Relaxed point defects in HoWO4Cl (C2/m)

Each is one defect in a periodic cell, named by the atoms that it adds and removes. Nearby atoms may have rearranged, and its site needn't be the most stable one. Unless it was free, the lattice is the bulk crystal's, which may come from another functional.

W in place of one O atom (Cl8Ho8O31W9, charge +3, atomic moments summing to 0.8 μB), loosely relaxed in r2SCAN:
56
Lattice="2.0876 -7.2096 -6.4973 2.0876 7.2096 -6.4973 10.2236 0 0.0331" pbc="T T T"
Ho 6.159 0.012 -12.465
O 10.953 1.188 -11.801
O 8.339 -0.138 -11.738
Cl 13.879 -0.305 -11.502
W 10.054 -0.258 -11.264
O 6.219 0.85 -10.324
W 6.619 2.757 -10.177
O 4.867 -3.345 -9.57
O 10.158 -0.38 -9.505
W 6.355 0.503 -8.415
O 5.549 -1.055 -8.171
W 11.46 3.42 -8.179
Cl 7.736 3.773 -8.167
W 11.604 -3.95 -8.035
Cl 7.829 -3.438 -7.88
O 8.03 0.338 -7.924
Cl 2.572 0.09 -7.757
O 2.964 3.496 -7.755
O 10.632 4.893 -7.635
O 10.779 -2.461 -7.534
O 5.451 -5.589 -7.375
O 10.366 -5.112 -7.414
Ho 5.261 -3.235 -7.448
O 10.45 2.1 -7.433
Ho 10.182 -0.198 -7.326
O 3.009 -3.742 -7.156
O 5.409 1.529 -7.234
Ho 5.093 3.806 -7.238
O 4.234 -2.085 -5.788
Ho 9.366 -3.862 -5.667
Ho 4.269 0.168 -5.656
O 8.998 -1.588 -5.552
Ho 9.245 3.374 -5.594
O 3.913 5.043 -5.629
O 8.897 5.624 -5.571
O 9.023 1.143 -5.388
O 11.398 3.658 -5.39
O 6.425 -0.244 -5.314
O 3.643 2.299 -5.298
O 11.507 -3.995 -5.221
W 2.854 -3.16 -5.089
Cl 6.626 3.506 -4.979
Cl 6.521 -3.892 -4.782
W 2.833 3.788 -4.829
W 8.096 -0.249 -4.733
Cl 1.789 -1.044 -4.523
O 9.263 -3.838 -3.438
O 4.279 0.374 -3.437
O 9.563 3.278 -3.294
O 3.167 -3.257 -3.113
O 8.123 -0.285 -2.977
W 4.264 0.267 -1.686
Cl 10.718 0.619 -1.625
O 3.265 -1.14 -1.148
O 5.931 0.08 -1.128
Ho 8.117 -0.168 -0.731

W in place of one O atom (Cl8Ho8O31W9, charge +1, atomic moments summing to 0.9 μB), loosely relaxed in r2SCAN:
56
Lattice="2.0876 -7.2096 -6.4973 2.0876 7.2096 -6.4973 10.2236 0 0.0331" pbc="T T T"
Ho 6.181 0.036 -12.43
O 10.994 1.234 -11.857
O 8.403 -0.078 -11.783
Cl 13.876 -0.264 -11.488
W 10.096 -0.195 -11.265
O 6.347 0.574 -10.239
W 6.603 2.546 -10.195
O 11.319 3.381 -9.906
O 4.977 -3.366 -9.536
O 10.17 -0.278 -9.505
W 6.367 0.439 -8.311
W 11.474 3.446 -8.157
W 11.563 -3.816 -8.088
Cl 2.606 0.252 -8.053
Cl 7.783 3.62 -8.126
O 5.437 -1.072 -7.974
Cl 7.824 -3.507 -7.868
O 8.05 0.25 -7.805
O 2.977 3.548 -7.761
O 10.626 4.905 -7.599
O 10.457 -5.09 -7.456
O 10.716 -2.366 -7.507
O 5.438 -5.638 -7.443
Ho 5.238 -3.285 -7.352
O 10.479 2.144 -7.362
O 2.973 -3.774 -7.331
Ho 5.13 3.76 -7.264
Ho 10.254 -0.127 -7.244
O 5.429 1.523 -7.152
Ho 4.159 0.075 -5.779
O 4.145 -2.164 -5.729
Ho 9.418 -3.8 -5.64
Ho 9.264 3.421 -5.629
O 3.925 5.031 -5.6
O 8.928 5.68 -5.575
O 8.904 -1.573 -5.52
O 8.928 1.219 -5.365
O 3.659 2.263 -5.306
O 11.431 3.685 -5.333
O 11.486 -4.03 -5.167
O 6.343 -0.219 -5.235
W 2.983 -3.454 -4.98
Cl 11.768 -0.516 -4.989
Cl 6.646 3.624 -4.961
Cl 6.494 -3.81 -4.778
W 2.884 3.76 -4.797
W 8.033 -0.207 -4.728
O 4.166 0.236 -3.492
O 9.518 3.402 -3.353
O 3.223 -3.274 -3.067
O 8.109 -0.259 -2.973
W 4.252 0.211 -1.739
Cl 0.528 0.299 -1.645
O 5.949 0.096 -1.237
O 3.329 -1.199 -1.101
Ho 8.142 -0.126 -0.73

W in place of one O atom (Cl8Ho8O31W9, charge +5, atomic moments summing to 0.9 μB), loosely relaxed in r2SCAN:
56
Lattice="2.0876 -7.2096 -6.4973 2.0876 7.2096 -6.4973 10.2236 0 0.0331" pbc="T T T"
Ho 5.884 0.16 -12.364
Cl 13.724 -0.391 -11.507
W 10.125 0.19 -11.165
Cl 8.372 1.639 -11.081
O 6.26 -0.152 -10.168
Cl 8.33 -2.597 -9.995
O 5.528 3.725 -9.573
O 5.432 -3.69 -9.516
O 10.41 -0.004 -9.482
W 6.417 -0.049 -8.399
W 11.186 3.715 -8.392
W 11.476 -3.507 -8.271
O 2.715 3.759 -8.169
Cl 2.698 0.201 -8.068
O 2.974 -3.404 -7.961
O 8.119 0.059 -7.919
O 5.463 1.338 -7.74
O 5.604 -1.445 -7.637
Ho 4.735 3.374 -7.634
O 5.307 -5.896 -7.527
O 10.566 -2.181 -7.481
O 10.498 2.321 -7.51
O 10.343 5.017 -7.468
O 10.753 -4.895 -7.398
Cl 7.645 -3.931 -7.392
O 5.694 5.75 -7.403
Ho 5.056 -3.587 -7.331
Ho 10.325 0.047 -7.163
Cl 7.38 3.571 -6.996
Ho 4.172 0.032 -5.865
Ho 9.476 -3.522 -5.677
O 3.643 -4.876 -5.628
O 4.063 -2.197 -5.615
O 3.984 2.304 -5.594
Ho 9.661 3.558 -5.594
O 4.313 4.986 -5.591
W 6.482 5.279 -5.55
O 9.215 -5.951 -5.473
O 8.894 -1.355 -5.512
O 9.012 1.426 -5.485
O 6.363 0.131 -5.377
O 8.402 5.649 -5.408
O 11.788 3.718 -5.206
O 11.523 -3.3 -4.989
Cl 11.823 0.015 -4.956
W 3.036 -3.418 -4.791
W 8.037 0.061 -4.815
W 3.242 3.687 -4.748
O 8.712 -3.56 -3.619
O 4.213 0.026 -3.52
O 9.137 3.614 -3.523
O 8.057 0.051 -3.054
W 4.26 0.057 -1.778
Cl 0.562 -0.135 -1.679
O 5.912 0.159 -1.175
Ho 8.212 0.119 -0.87

W in place of one O atom (Cl8Ho8O31W9, charge -1, atomic moments summing to 0.8 μB), loosely relaxed in r2SCAN:
56
Lattice="2.0876 -7.2096 -6.4973 2.0876 7.2096 -6.4973 10.2236 0 0.0331" pbc="T T T"
Ho 6.214 -0.093 -12.331
O 8.453 0.068 -11.713
Cl 13.834 -0.308 -11.484
W 10.156 -0.114 -11.27
W 6.79 2.283 -10.234
O 6.222 0.297 -10.144
O 5.142 -3.294 -9.579
O 10.221 -0.273 -9.515
Cl 7.799 3.774 -8.321
W 11.566 -3.756 -8.215
W 6.329 0.462 -8.238
W 11.457 3.409 -8.15
Cl 12.796 0.213 -8.051
O 3.064 -3.833 -7.879
Cl 7.881 -3.432 -7.866
O 5.314 -1.052 -7.799
O 8.034 0.242 -7.752
O 2.901 3.333 -7.601
Ho 5.14 3.727 -7.581
O 5.466 -5.617 -7.531
O 10.578 -5.112 -7.549
O 10.637 4.868 -7.531
O 10.795 -2.343 -7.421
O 10.384 2.129 -7.443
O 5.578 6.017 -7.411
Ho 5.177 -3.248 -7.336
Ho 10.223 -0.143 -7.25
O 5.414 1.529 -7.058
Ho 4.145 -0.04 -5.795
O 3.966 -2.28 -5.66
Ho 9.23 3.48 -5.707
O 3.883 4.912 -5.677
Ho 9.616 -3.758 -5.648
O 8.918 5.742 -5.622
O 8.968 -1.534 -5.531
O 9.01 -5.91 -5.339
O 11.672 -4.094 -5.268
O 8.846 1.284 -5.34
O 6.347 -0.276 -5.176
O 3.643 2.092 -5.155
O 11.394 3.562 -5.236
Cl 6.625 3.698 -5.138
Cl 11.683 -0.183 -5.012
Cl 6.526 -3.796 -4.936
W 2.902 3.644 -4.81
W 8.049 -0.203 -4.726
W 2.982 -3.406 -4.457
O 4.196 0.042 -3.453
O 9.263 3.557 -3.468
O 9.337 -3.769 -3.416
O 8.169 -0.289 -2.972
O 2.464 -2.576 -2.938
W 4.303 0.2 -1.706
Cl 0.606 0.042 -1.579
O 6.02 0.206 -1.217
Ho 8.204 -0.117 -0.733

W in place of one Cl atom (Cl7Ho8O32W9, charge +1), loosely relaxed in r2SCAN:
56
Lattice="2.0876 -7.2096 -6.4973 2.0876 7.2096 -6.4973 10.2236 0 0.0331" pbc="T T T"
Ho 6.535 0.023 -12.225
O 8.601 0.091 -11.39
W 10.341 -0.009 -11.123
Cl 13.411 -0.575 -10.194
O 5.941 0.044 -10.145
O 5.102 -3.563 -9.534
O 5.195 3.679 -9.478
O 10.695 -0.193 -9.336
W 6.093 0.043 -8.397
W 11.621 -3.507 -8.307
W 12.17 -1.136 -8.278
W 11.483 3.667 -8.235
Cl 7.731 -3.452 -8.086
O 7.805 0.048 -8.025
Cl 7.785 3.465 -8.02
O 2.969 3.666 -7.756
O 3.072 -3.766 -7.699
O 5.276 -1.318 -7.56
O 10.611 2.228 -7.559
O 10.571 5.062 -7.559
O 10.414 -2.147 -7.493
O 5.247 1.383 -7.534
O 5.55 -5.835 -7.446
O 10.486 -4.795 -7.368
O 5.623 5.882 -7.43
Ho 9.813 0.09 -7.265
Ho 5.217 -3.592 -7.223
Ho 5.168 3.652 -7.232
Ho 9.356 -3.537 -5.86
Cl 11.932 -0.373 -5.822
Ho 9.285 3.636 -5.766
Ho 4.295 0.027 -5.716
O 8.957 5.896 -5.611
O 3.982 -2.236 -5.472
O 8.911 1.407 -5.541
O 3.797 2.224 -5.46
O 3.89 5.04 -5.491
O 9.081 -5.836 -5.402
O 3.845 -5.05 -5.389
O 8.863 -1.284 -5.443
O 11.49 3.672 -5.313
O 11.55 -3.508 -5.169
Cl 6.709 -3.676 -4.992
O 6.34 0.076 -5.01
Cl 6.647 3.674 -4.965
W 2.949 3.664 -4.791
W 3.027 -3.587 -4.742
W 8.07 0.096 -4.641
O 9.394 3.391 -3.568
O 9.341 -3.546 -3.493
O 3.884 0.014 -3.542
O 8.405 0.164 -2.921
W 4.284 0.04 -1.822
O 6.021 0.099 -1.518
Cl 0.525 0.024 -1.083
Ho 8.117 0.229 -0.758

W in place of one Cl atom (Cl7Ho8O32W9, charge +5), loosely relaxed in r2SCAN:
56
Lattice="2.0876 -7.2096 -6.4973 2.0876 7.2096 -6.4973 10.2236 0 0.0331" pbc="T T T"
Ho 6.492 0.195 -12.205
O 8.582 0.094 -11.611
W 10.29 -0.026 -11.179
Cl 3.319 -0.27 -10.199
O 6.176 0.225 -9.996
O 5.471 -3.378 -9.636
W 3.905 -2.379 -9.574
O 4.838 3.782 -9.54
O 10.504 -0.009 -9.424
O 3.038 -3.509 -8.321
W 6.178 -0.018 -8.273
W 11.34 -3.684 -8.242
Cl 7.748 3.487 -8.088
W 11.484 3.565 -8.125
O 5.021 -1.487 -7.993
Cl 7.804 -3.391 -7.836
O 7.873 -0.112 -7.826
O 10.605 -2.19 -7.682
O 10.379 -4.994 -7.519
O 5.283 1.344 -7.517
O 10.526 4.938 -7.544
O 5.471 5.951 -7.492
O 5.455 -5.688 -7.419
O 10.556 2.209 -7.421
Ho 10.001 -0.017 -7.301
Ho 5.282 3.671 -7.324
O 2.82 3.606 -7.206
Ho 5.473 -3.554 -6.798
Ho 9.059 3.548 -5.749
Ho 9.333 -3.676 -5.633
O 11.611 -3.575 -5.647
O 6.299 -0.368 -5.583
Ho 4.162 0.165 -5.607
O 3.958 -2.167 -5.527
O 9.007 -1.427 -5.499
O 8.75 1.284 -5.547
O 3.905 5.219 -5.516
O 9.008 5.795 -5.499
O 9.161 -5.912 -5.422
O 3.916 -4.836 -5.388
Cl 11.791 -0.042 -5.386
O 3.917 2.285 -5.305
W 2.966 3.804 -5.097
Cl 6.557 3.724 -4.996
W 2.935 -3.46 -4.798
W 7.936 -0.151 -4.849
O 11.262 3.984 -4.672
Cl 6.825 -3.703 -4.637
O 4.109 0.097 -3.483
O 8.993 3.459 -3.455
O 9.655 -3.713 -3.364
O 7.956 -0.106 -3.09
W 4.223 0.135 -1.732
O 5.904 0.112 -1.242
Cl 0.43 0.194 -1.076
Ho 8.021 -0.043 -0.872

W in place of one Cl atom (Cl7Ho8O32W9, charge -3, atomic moments summing to 1.7 μB), loosely relaxed in r2SCAN:
56
Lattice="2.0876 -7.2096 -6.4973 2.0876 7.2096 -6.4973 10.2236 0 0.0331" pbc="T T T"
Ho 6.521 0.07 -12.089
O 8.475 -0.442 -11.329
Cl 3.711 -0.308 -11.156
W 10.289 -0.194 -11.174
O 6.268 0.461 -9.969
O 11.426 3.298 -9.98
O 5.013 -3.533 -9.501
W 12.173 -0.533 -9.479
O 5.167 3.488 -9.468
O 10.316 0.361 -9.326
W 11.717 -2.668 -8.588
W 6.288 0.069 -8.231
W 11.508 3.534 -8.242
Cl 7.629 -3.65 -8.129
Cl 7.777 3.265 -8.033
O 3.001 3.61 -7.741
O 10.62 4.987 -7.746
O 2.984 -3.145 -7.638
O 7.934 -0.209 -7.612
O 5.692 5.768 -7.529
O 10.266 -2.238 -7.427
O 5.249 -1.256 -7.361
O 5.068 1.29 -7.429
O 10.647 2.219 -7.356
O 5.547 -5.865 -7.285
O 10.579 -5.005 -7.216
Ho 5.077 -3.478 -7.215
Ho 10.079 -0.101 -7.205
Ho 5.168 3.523 -7.23
Ho 9.416 -3.77 -6
O 8.938 5.741 -5.78
Ho 4.239 0.022 -5.71
Ho 9.289 3.542 -5.732
O 3.678 -4.972 -5.565
O 8.919 -5.979 -5.488
O 8.957 1.287 -5.507
O 3.777 2.266 -5.393
O 3.955 5.05 -5.441
O 3.914 -2.161 -5.252
O 8.888 -1.481 -5.285
O 11.504 3.763 -5.31
Cl 11.817 0.012 -5.198
Cl 6.604 -3.732 -5.007
O 11.452 -3.357 -5.034
O 6.315 -0.019 -4.999
Cl 6.618 3.412 -4.993
W 2.949 3.714 -4.763
W 2.933 -3.564 -4.724
W 8.069 -0.034 -4.67
O 9.306 3.531 -3.587
O 3.986 0.166 -3.461
O 8.352 0.09 -2.947
W 4.304 0.052 -1.733
O 6.039 0.089 -1.469
Cl 0.713 -0.112 -1.265
Ho 8.214 0.211 -0.728

W in place of one Cl atom (Cl7Ho8O32W9, charge +2, atomic moments summing to 0.9 μB), loosely relaxed in r2SCAN:
56
Lattice="2.0876 -7.2096 -6.4973 2.0876 7.2096 -6.4973 10.2236 0 0.0331" pbc="T T T"
Ho 6.507 0.035 -12.22
O 8.587 0.087 -11.395
W 10.321 -0.015 -11.139
Cl 13.388 -0.615 -10.235
O 5.9 0.091 -10.137
O 5.097 -3.56 -9.516
O 5.187 3.688 -9.469
O 10.668 -0.221 -9.348
W 6.075 0.049 -8.393
W 11.596 -3.615 -8.322
W 12.175 -1.117 -8.304
W 11.487 3.663 -8.233
Cl 7.759 -3.393 -8.054
O 7.79 0.013 -8.028
Cl 7.781 3.452 -8.04
O 3.038 -3.724 -7.704
O 2.965 3.649 -7.748
O 5.217 -1.302 -7.569
O 10.596 2.226 -7.576
O 10.52 -2.186 -7.531
O 5.261 1.391 -7.513
O 10.571 5.051 -7.541
O 5.559 -5.82 -7.432
O 10.486 -4.829 -7.363
O 5.616 5.895 -7.409
Ho 9.8 0.116 -7.292
Ho 5.236 -3.58 -7.208
Ho 5.167 3.665 -7.219
Cl 11.986 -0.286 -5.945
Ho 9.346 -3.549 -5.82
Ho 9.267 3.627 -5.821
Ho 4.348 0.048 -5.661
O 8.919 5.884 -5.624
O 3.969 -2.213 -5.465
O 8.928 -1.286 -5.467
O 8.93 1.401 -5.538
O 3.861 5.05 -5.477
O 9.083 -5.85 -5.39
O 3.842 -5.018 -5.406
O 3.808 2.236 -5.44
O 11.473 3.648 -5.297
O 11.547 -3.485 -5.177
Cl 6.715 -3.67 -4.976
O 6.389 0.046 -4.993
Cl 6.658 3.671 -4.966
W 2.937 3.664 -4.775
W 3.022 -3.568 -4.731
W 8.118 0.074 -4.636
O 9.358 3.377 -3.564
O 9.346 -3.54 -3.491
O 3.884 0.021 -3.52
O 8.438 0.144 -2.914
W 4.285 0.047 -1.801
O 6.024 0.098 -1.504
Cl 0.528 0.052 -1.102
Ho 8.116 0.157 -0.755

W in place of one Cl atom (Cl7Ho8O32W9, charge +4, atomic moments summing to 0.9 μB), loosely relaxed in r2SCAN:
56
Lattice="2.0876 -7.2096 -6.4973 2.0876 7.2096 -6.4973 10.2236 0 0.0331" pbc="T T T"
Ho 6.447 0.163 -12.284
O 8.553 0.123 -11.7
W 10.239 -0.026 -11.205
Cl 13.446 -0.275 -10.128
O 6.14 0.2 -10.077
O 5.679 -3.031 -9.782
W 3.937 -2.383 -9.571
O 4.934 3.732 -9.477
O 10.368 -0.047 -9.441
W 6.123 -0.027 -8.343
W 11.395 -3.698 -8.242
O 3.069 -3.525 -8.245
W 11.466 3.518 -8.128
Cl 7.746 3.412 -8.038
O 5.025 -1.467 -7.884
Cl 7.807 -3.527 -7.824
O 7.788 -0.178 -7.817
O 10.643 -2.21 -7.657
O 5.451 -5.685 -7.462
O 5.285 1.327 -7.506
O 10.549 4.913 -7.506
O 5.553 5.948 -7.525
O 10.501 -5.002 -7.42
O 10.526 2.164 -7.434
Ho 9.944 -0.05 -7.304
O 2.83 3.487 -7.292
Ho 5.254 3.679 -7.26
Ho 5.422 -3.555 -6.804
Ho 9.115 3.555 -5.729
O 3.801 5.23 -5.744
Ho 9.335 -3.666 -5.633
Ho 4.17 0.168 -5.632
O 11.58 -3.509 -5.469
O 3.956 -2.161 -5.464
O 8.981 -1.426 -5.512
O 8.756 1.292 -5.534
O 8.977 5.817 -5.543
O 9.118 -5.899 -5.402
O 3.882 -4.848 -5.434
Cl 11.791 -0.024 -5.443
O 6.299 -0.284 -5.343
O 3.901 2.283 -5.28
W 2.943 3.813 -5.104
Cl 6.566 3.834 -4.962
W 7.979 -0.131 -4.769
O 11.245 3.959 -4.761
W 2.956 -3.471 -4.74
Cl 6.786 -3.646 -4.645
O 4.073 0.108 -3.494
O 9.582 -3.733 -3.375
O 8.997 3.406 -3.445
O 8.109 -0.095 -3.014
W 4.267 0.154 -1.754
O 5.97 0.162 -1.32
Cl 0.466 0.184 -1.222
Ho 8.064 -0.062 -0.806

W in place of one Cl atom (Cl7Ho8O32W9, charge -2, atomic moments summing to 0.8 μB), loosely relaxed in r2SCAN:
56
Lattice="2.0876 -7.2096 -6.4973 2.0876 7.2096 -6.4973 10.2236 0 0.0331" pbc="T T T"
Ho 6.499 0.022 -12.111
O 8.447 -0.35 -11.286
Cl 3.666 -0.338 -11.245
W 10.28 -0.171 -11.156
O 6.141 0.16 -9.912
O 5.03 -3.616 -9.514
W 12.196 -0.536 -9.487
O 5.179 3.552 -9.46
O 10.348 0.354 -9.299
W 11.737 -2.668 -8.579
W 6.246 0.047 -8.166
W 11.513 3.541 -8.229
Cl 7.625 -3.528 -8.126
Cl 7.775 3.352 -8.04
O 7.929 -0.056 -7.672
O 3.014 3.575 -7.737
O 10.649 4.996 -7.695
O 3.004 -3.178 -7.634
O 5.267 -1.316 -7.528
O 5.687 5.824 -7.464
O 10.287 -2.219 -7.426
O 5.284 1.371 -7.4
O 10.638 2.226 -7.352
O 5.54 -5.843 -7.307
O 10.571 -4.992 -7.228
Ho 5.075 -3.588 -7.221
Ho 10.115 -0.087 -7.176
Ho 5.179 3.644 -7.212
Ho 9.424 -3.758 -5.998
O 8.876 5.744 -5.762
Ho 4.184 0.01 -5.66
Ho 9.279 3.555 -5.727
O 8.928 -5.971 -5.472
O 3.701 -5.015 -5.487
O 8.938 1.295 -5.496
O 3.95 5.006 -5.453
O 3.762 2.211 -5.437
O 3.939 -2.169 -5.306
O 8.888 -1.45 -5.33
O 11.501 3.728 -5.288
O 6.304 -0.066 -5.142
Cl 11.795 -0.006 -5.118
Cl 6.61 -3.724 -5.021
O 11.476 -3.374 -5.038
Cl 6.601 3.395 -4.978
W 2.948 3.658 -4.773
W 2.953 -3.56 -4.721
W 8.042 -0.034 -4.689
O 9.301 3.549 -3.579
O 9.333 -3.87 -3.474
O 4.031 0.136 -3.469
O 8.264 0.059 -2.956
W 4.313 0.074 -1.727
O 6.03 0.137 -1.426
Cl 0.732 -0.087 -1.312
Ho 8.228 0.224 -0.724

W in place of one Ho atom (Cl8Ho7O32W9, charge +3), loosely relaxed in r2SCAN:
56
Lattice="2.0876 -7.2096 -6.4973 2.0876 7.2096 -6.4973 10.2236 0 0.0331" pbc="T T T"
O 7.858 -0.034 -12.006
W 6.052 -0.088 -11.905
W 9.872 0.278 -11.491
Cl 3.657 -0.136 -11.314
O 6.188 -0.038 -10.007
O 9.883 0.223 -9.769
O 5.114 -3.474 -9.685
O 5.149 3.424 -9.631
W 11.526 -3.557 -8.181
W 6.385 -0.007 -8.175
Cl 2.626 -0.001 -8.094
Cl 7.883 3.546 -8.085
W 11.514 3.715 -8.117
Cl 7.859 -3.407 -7.955
O 8.092 -0.001 -7.777
O 3.003 -3.681 -7.645
O 5.478 1.381 -7.552
O 10.639 -4.974 -7.535
Ho 5.246 -3.644 -7.46
O 5.465 -1.381 -7.52
O 10.667 2.266 -7.52
O 2.982 3.784 -7.516
O 10.631 -2.184 -7.437
Ho 5.297 3.643 -7.391
O 10.548 5.072 -7.407
Ho 10.315 0.058 -7.205
Ho 4.114 -0.058 -5.8
Ho 9.329 -3.576 -5.665
Ho 9.149 3.684 -5.693
O 4.026 -2.429 -5.481
O 8.998 1.402 -5.482
O 3.751 2.204 -5.485
O 9.191 -5.873 -5.427
O 3.773 -5.377 -5.436
O 8.889 -1.38 -5.391
O 6.407 0.029 -5.448
O 3.86 5.24 -5.44
O 8.561 5.948 -5.442
O 11.528 -3.636 -5.274
O 11.416 3.626 -5.265
Cl 6.672 -4.514 -5.045
Cl 6.522 3.571 -5.01
W 3.003 -3.768 -4.872
Cl 11.775 -0.151 -4.896
W 2.908 3.662 -4.928
W 8.039 0.057 -4.752
O 4.523 -0.04 -3.638
O 9.388 -3.464 -3.38
O 9.339 3.703 -3.436
O 8.037 0.073 -2.973
W 4.297 0.038 -1.903
O 3.318 1.459 -1.506
O 3.476 -1.45 -1.388
Cl 0.886 -0.052 -1.026
O 5.835 0.235 -0.957
Ho 8.042 0.077 -0.732

W in place of one Ho atom (Cl8Ho7O32W9, charge +2, atomic moments summing to 1 μB), loosely relaxed in r2SCAN:
56
Lattice="2.0876 -7.2096 -6.4973 2.0876 7.2096 -6.4973 10.2236 0 0.0331" pbc="T T T"
W 6.089 -0.091 -11.966
O 7.915 -0.053 -11.947
W 9.887 0.264 -11.476
Cl 3.696 -0.169 -11.326
O 6.2 -0.064 -10.002
O 9.931 0.214 -9.75
O 5.126 -3.485 -9.628
O 5.154 3.458 -9.579
W 11.508 -3.543 -8.208
W 6.379 -0.006 -8.208
W 11.479 3.707 -8.168
Cl 2.625 -0.004 -8.094
Cl 7.848 3.599 -8.064
Cl 7.833 -3.416 -7.94
O 8.084 0.006 -7.771
O 2.992 -3.634 -7.738
O 2.959 3.722 -7.676
O 10.641 -4.969 -7.554
O 5.476 1.381 -7.55
O 5.461 -1.365 -7.488
O 10.634 2.262 -7.544
Ho 5.208 -3.628 -7.396
O 10.612 -2.18 -7.435
O 10.543 5.07 -7.419
Ho 5.23 3.64 -7.322
Ho 10.297 0.064 -7.23
Ho 4.136 -0.047 -5.8
Ho 9.339 -3.581 -5.686
Ho 9.176 3.685 -5.714
O 3.783 -5.316 -5.454
O 4.025 -2.44 -5.494
O 9.015 1.401 -5.487
O 3.788 2.238 -5.514
O 3.877 5.133 -5.528
O 9.196 -5.876 -5.444
O 8.875 -1.386 -5.389
O 6.403 0.053 -5.359
O 8.59 5.944 -5.432
O 11.538 -3.674 -5.269
O 11.444 3.654 -5.28
Cl 6.7 -4.506 -5.017
Cl 6.565 3.542 -4.986
Cl 11.776 -0.133 -4.925
W 2.931 3.671 -4.877
W 3.011 -3.773 -4.823
W 8.057 0.063 -4.735
O 4.454 -0.044 -3.611
O 9.301 3.724 -3.464
O 9.311 -3.463 -3.431
O 8.094 0.08 -2.957
W 4.28 0.032 -1.865
O 3.326 1.462 -1.439
O 3.44 -1.436 -1.328
Cl 0.811 -0.04 -1.079
O 5.85 0.205 -0.968
Ho 8.082 0.074 -0.712
